Relaxed structures: P63/mmc MoSe2(0001) on Fd-3m Si(111)

9 cells of MoSe2(0001) on 7 of Si(111), with [1-210] along [2-31]; the film is strained by +2.3% and +2.3% in the plane and −0.9% along its normal. The learned potential PET-MAD placed the film on the substrate, for up to three pairs of terminations. DFT then relaxed up to 6 Å on each side of the interface, with the rest of the substrate held and the rest of the film rigid, and the same atoms of each slab alone.

The interface (7 H, 36 Mo, 72 Se and 112 Si atoms), relaxed in r2SCAN+rVV10:
227
Lattice="-1.9202 9.9774 0 -7.6806 -6.6516 0 0 0 64" pbc="T T F"
H -5.749 -3.32 7.325
H -7.669 0.006 7.325
H -3.829 0.006 7.325
H -9.589 3.332 7.325
H -5.749 3.332 7.325
H -1.909 3.332 7.325
H -3.829 6.657 7.325
Si -5.752 -3.322 8.819
Si -7.672 0.004 8.819
Si -3.832 0.004 8.819
Si -9.592 3.33 8.819
Si -5.752 3.33 8.819
Si -1.911 3.33 8.819
Si -3.832 6.655 8.819
Si -7.673 -2.215 9.575
Si -3.833 -2.215 9.575
Si -5.753 1.111 9.575
Si -1.913 1.111 9.575
Si -7.673 4.437 9.575
Si -3.833 4.437 9.575
Si -1.912 7.763 9.575
Si -7.671 -2.214 11.924
Si -3.831 -2.214 11.924
Si -5.751 1.112 11.924
Si -1.911 1.112 11.924
Si -7.671 4.438 11.924
Si -3.831 4.438 11.924
Si -1.911 7.764 11.924
Si -7.671 -4.431 12.704
Si -5.751 -1.106 12.704
Si -1.911 -1.106 12.704
Si -7.671 2.22 12.704
Si -3.831 2.22 12.704
Si -5.751 5.546 12.704
Si -1.91 5.546 12.704
Si -7.681 -4.434 15.05
Si -5.76 -1.109 15.05
Si -1.92 -1.109 15.05
Si -7.681 2.217 15.05
Si -3.84 2.217 15.05
Si -5.76 5.543 15.05
Si -1.92 5.543 15.05
Si -5.76 -3.326 15.834
Si -7.681 0 15.834
Si -3.84 0 15.834
Si 0 0 15.834
Si -5.76 3.326 15.834
Si -1.92 3.326 15.834
Si -3.84 6.652 15.834
Si -5.76 -3.326 18.186
Si -7.681 0 18.186
Si -3.84 0 18.186
Si 0 0 18.186
Si -5.76 3.326 18.186
Si -1.92 3.326 18.186
Si -3.84 6.652 18.186
Si -7.681 -2.217 18.97
Si -3.84 -2.217 18.97
Si -5.76 1.109 18.97
Si -1.92 1.109 18.97
Si -7.681 4.434 18.97
Si -3.84 4.434 18.97
Si -1.92 7.76 18.97
Si -7.681 -2.217 21.322
Si -3.84 -2.217 21.322
Si -5.76 1.109 21.322
Si -1.92 1.109 21.322
Si -7.681 4.434 21.322
Si -3.84 4.434 21.322
Si -1.92 7.76 21.322
Si -7.681 -4.434 22.105
Si -5.76 -1.109 22.105
Si -1.92 -1.109 22.105
Si -7.681 2.217 22.105
Si -3.84 2.217 22.105
Si -5.76 5.543 22.105
Si -1.92 5.543 22.105
Si -7.681 -4.434 24.457
Si -5.76 -1.109 24.457
Si -1.92 -1.109 24.457
Si -7.681 2.217 24.457
Si -3.84 2.217 24.457
Si -5.76 5.543 24.457
Si -1.92 5.543 24.457
Si -5.76 -3.326 25.241
Si -7.681 0 25.241
Si -3.84 0 25.241
Si 0 0 25.241
Si -5.76 3.326 25.241
Si -1.92 3.326 25.241
Si -3.84 6.652 25.241
Si -5.775 -3.333 27.602
Si -7.688 0.006 27.601
Si -3.838 0.002 27.592
Si -0.004 0.018 27.591
Si -5.748 3.327 27.602
Si -1.933 3.328 27.589
Si -3.847 6.675 27.604
Si -7.705 -2.216 28.377
Si -3.867 -2.207 28.375
Si -5.755 1.097 28.382
Si -1.925 1.117 28.382
Si -7.674 4.417 28.378
Si -3.829 4.459 28.375
Si -1.915 7.79 28.383
Si -7.712 -2.28 30.747
Si -3.838 -2.24 30.727
Si -1.926 1.116 30.735
Si -3.872 4.449 30.728
Si -7.666 4.462 30.731
Si -5.701 1.12 30.752
Si -1.968 7.821 30.755
Si -5.795 -1.137 31.413
Si -7.644 2.213 31.433
Si -1.933 5.584 31.415
Si -1.979 -1.076 31.546
Si -3.802 2.255 31.544
Si -5.764 5.548 31.498
Si -7.682 -4.489 31.559
Se -6.362 -1.404 33.991
Se -0.722 -0.325 33.99
Se -3.886 0.818 33.989
Se -7.163 1.974 33.988
Se -1.322 2.994 33.993
Se -2.008 6.242 33.995
Se -5.785 -4.714 34.06
Se -3.248 -2.568 34.076
Se -4.576 4.141 34.064
Mo -7.093 -3.26 35.649
Mo -7.744 0.05 35.596
Mo -1.975 1.159 35.617
Mo -5.178 2.273 35.646
Mo -4.517 -1.052 35.69
Mo -8.395 3.416 35.68
Mo -2.631 4.468 35.686
Mo -3.247 7.812 35.66
Mo -5.817 5.597 35.763
Se -7.116 1.886 37.243
Se -5.855 -4.726 37.333
Se -3.224 -2.507 37.336
Se -6.473 -1.394 37.258
Se -0.708 -0.309 37.286
Se -3.889 0.81 37.283
Se -1.33 2.996 37.282
Se -4.536 4.078 37.334
Se -1.948 6.332 37.262
Se -7.12 -3.25 40.497
Se -4.559 -1.033 40.497
Se -7.76 0.076 40.497
Se -1.999 1.184 40.497
Se -5.199 2.293 40.497
Se -8.4 3.402 40.497
Se -2.639 4.51 40.497
Se -5.839 5.619 40.497
Se -3.279 7.836 40.497
Mo -5.838 -4.727 42.133
Mo -3.278 -2.51 42.133
Mo -6.479 -1.401 42.133
Mo -0.718 -0.293 42.133
Mo -3.918 0.816 42.133
Mo -7.119 1.925 42.133
Mo -1.358 3.033 42.133
Mo -4.558 4.142 42.133
Mo -1.998 6.359 42.133
Se -7.119 -3.251 43.769
Se -4.559 -1.033 43.769
Se -7.759 0.075 43.769
Se -1.999 1.184 43.769
Se -5.199 2.292 43.769
Se -8.399 3.401 43.769
Se -2.639 4.51 43.769
Se -5.839 5.618 43.769
Se -3.279 7.835 43.769
Se -5.849 -4.729 47
Se -3.289 -2.512 47
Se -6.489 -1.404 47
Se -0.729 -0.295 47
Se -3.929 0.814 47
Se -7.129 1.922 47
Se -1.369 3.031 47
Se -4.569 4.139 47
Se -2.009 6.356 47
Mo -7.13 -3.253 48.636
Mo -4.57 -1.036 48.636
Mo -7.77 0.073 48.636
Mo -2.01 1.181 48.636
Mo -5.21 2.29 48.636
Mo -8.41 3.399 48.636
Mo -2.649 4.507 48.636
Mo -5.85 5.616 48.636
Mo -3.29 7.833 48.636
Se -5.85 -4.731 50.271
Se -3.289 -2.513 50.271
Se -6.49 -1.405 50.271
Se -0.729 -0.296 50.271
Se -3.929 0.813 50.271
Se -7.13 1.921 50.271
Se -1.369 3.03 50.271
Se -4.569 4.138 50.271
Se -2.009 6.356 50.271
Se -7.128 -3.252 53.508
Se -4.567 -1.034 53.508
Se -7.768 0.074 53.508
Se -2.007 1.183 53.508
Se -5.207 2.291 53.508
Se -8.408 3.4 53.508
Se -2.647 4.509 53.508
Se -5.847 5.617 53.508
Se -3.287 7.834 53.508
Mo -5.847 -4.728 55.133
Mo -3.287 -2.51 55.133
Mo -6.487 -1.402 55.133
Mo -0.727 -0.293 55.133
Mo -3.927 0.816 55.133
Mo -7.127 1.924 55.133
Mo -1.367 3.033 55.133
Mo -4.567 4.141 55.133
Mo -2.007 6.359 55.133
Se -7.127 -3.249 56.764
Se -4.566 -1.032 56.764
Se -7.767 0.077 56.764
Se -2.006 1.185 56.764
Se -5.207 2.294 56.764
Se -8.407 3.403 56.764
Se -2.646 4.511 56.764
Se -5.847 5.62 56.764
Se -3.286 7.837 56.764

The strained slab of P63/mmc MoSe2(0001) alone (36 Mo and 72 Se atoms), relaxed in r2SCAN+rVV10:
108
Lattice="-1.9202 9.9774 0 -7.6806 -6.6516 0 0 0 35.84" pbc="T T F"
Se -5.868 -4.694 6.544
Se -3.308 -2.477 6.544
Se -6.508 -1.369 6.544
Se -0.748 -0.26 6.544
Se -3.948 0.848 6.544
Se -7.148 1.957 6.544
Se -1.388 3.066 6.544
Se -4.588 4.174 6.544
Se -2.028 6.391 6.544
Mo -7.148 -3.217 8.175
Mo -4.588 -0.999 8.175
Mo -7.788 0.109 8.175
Mo -2.028 1.218 8.175
Mo -5.228 2.326 8.175
Mo -8.428 3.435 8.175
Mo -2.668 4.544 8.175
Mo -5.868 5.652 8.175
Mo -3.308 7.869 8.175
Se -5.868 -4.695 9.806
Se -3.308 -2.478 9.806
Se -6.508 -1.369 9.806
Se -0.748 -0.26 9.806
Se -3.948 0.848 9.806
Se -7.148 1.957 9.806
Se -1.388 3.066 9.806
Se -4.588 4.174 9.806
Se -2.028 6.391 9.806
Se -7.148 -3.22 13.032
Se -4.588 -1.003 13.032
Se -7.788 0.106 13.032
Se -2.027 1.214 13.032
Se -5.228 2.323 13.032
Se -8.428 3.431 13.032
Se -2.667 4.54 13.032
Se -5.868 5.649 13.032
Se -3.308 7.866 13.032
Mo -5.867 -4.697 14.668
Mo -3.307 -2.48 14.668
Mo -6.507 -1.372 14.668
Mo -0.747 -0.263 14.668
Mo -3.947 0.846 14.668
Mo -7.147 1.954 14.668
Mo -1.387 3.063 14.668
Mo -4.587 4.171 14.668
Mo -2.027 6.389 14.668
Se -7.147 -3.221 16.304
Se -4.587 -1.004 16.304
Se -7.788 0.105 16.304
Se -2.027 1.214 16.304
Se -5.227 2.322 16.304
Se -8.428 3.431 16.304
Se -2.667 4.539 16.304
Se -5.867 5.648 16.304
Se -3.307 7.865 16.304
Se -5.878 -4.7 19.535
Se -3.317 -2.482 19.535
Se -6.518 -1.374 19.535
Se -0.757 -0.265 19.535
Se -3.957 0.843 19.535
Se -7.158 1.952 19.535
Se -1.397 3.061 19.535
Se -4.597 4.169 19.535
Se -2.037 6.386 19.535
Mo -7.158 -3.223 21.171
Mo -4.598 -1.006 21.171
Mo -7.798 0.102 21.171
Mo -2.038 1.211 21.171
Mo -5.238 2.32 21.171
Mo -8.438 3.428 21.171
Mo -2.678 4.537 21.171
Mo -5.878 5.646 21.171
Mo -3.318 7.863 21.171
Se -5.878 -4.701 22.806
Se -3.318 -2.483 22.806
Se -6.518 -1.375 22.806
Se -0.758 -0.266 22.806
Se -3.958 0.842 22.806
Se -7.158 1.951 22.806
Se -1.398 3.059 22.806
Se -4.598 4.168 22.806
Se -2.038 6.385 22.806
Se -7.156 -3.222 26.043
Se -4.596 -1.005 26.043
Se -7.796 0.104 26.043
Se -2.035 1.213 26.043
Se -5.236 2.321 26.043
Se -8.436 3.43 26.043
Se -2.675 4.538 26.043
Se -5.876 5.647 26.043
Se -3.316 7.864 26.043
Mo -5.875 -4.698 27.668
Mo -3.315 -2.481 27.668
Mo -6.515 -1.372 27.668
Mo -0.755 -0.263 27.668
Mo -3.955 0.845 27.668
Mo -7.155 1.954 27.668
Mo -1.395 3.062 27.668
Mo -4.595 4.171 27.668
Mo -2.035 6.388 27.668
Se -7.155 -3.219 29.299
Se -4.595 -1.002 29.299
Se -7.795 0.107 29.299
Se -2.035 1.215 29.299
Se -5.235 2.324 29.299
Se -8.435 3.432 29.299
Se -2.675 4.541 29.299
Se -5.875 5.65 29.299
Se -3.315 7.867 29.299
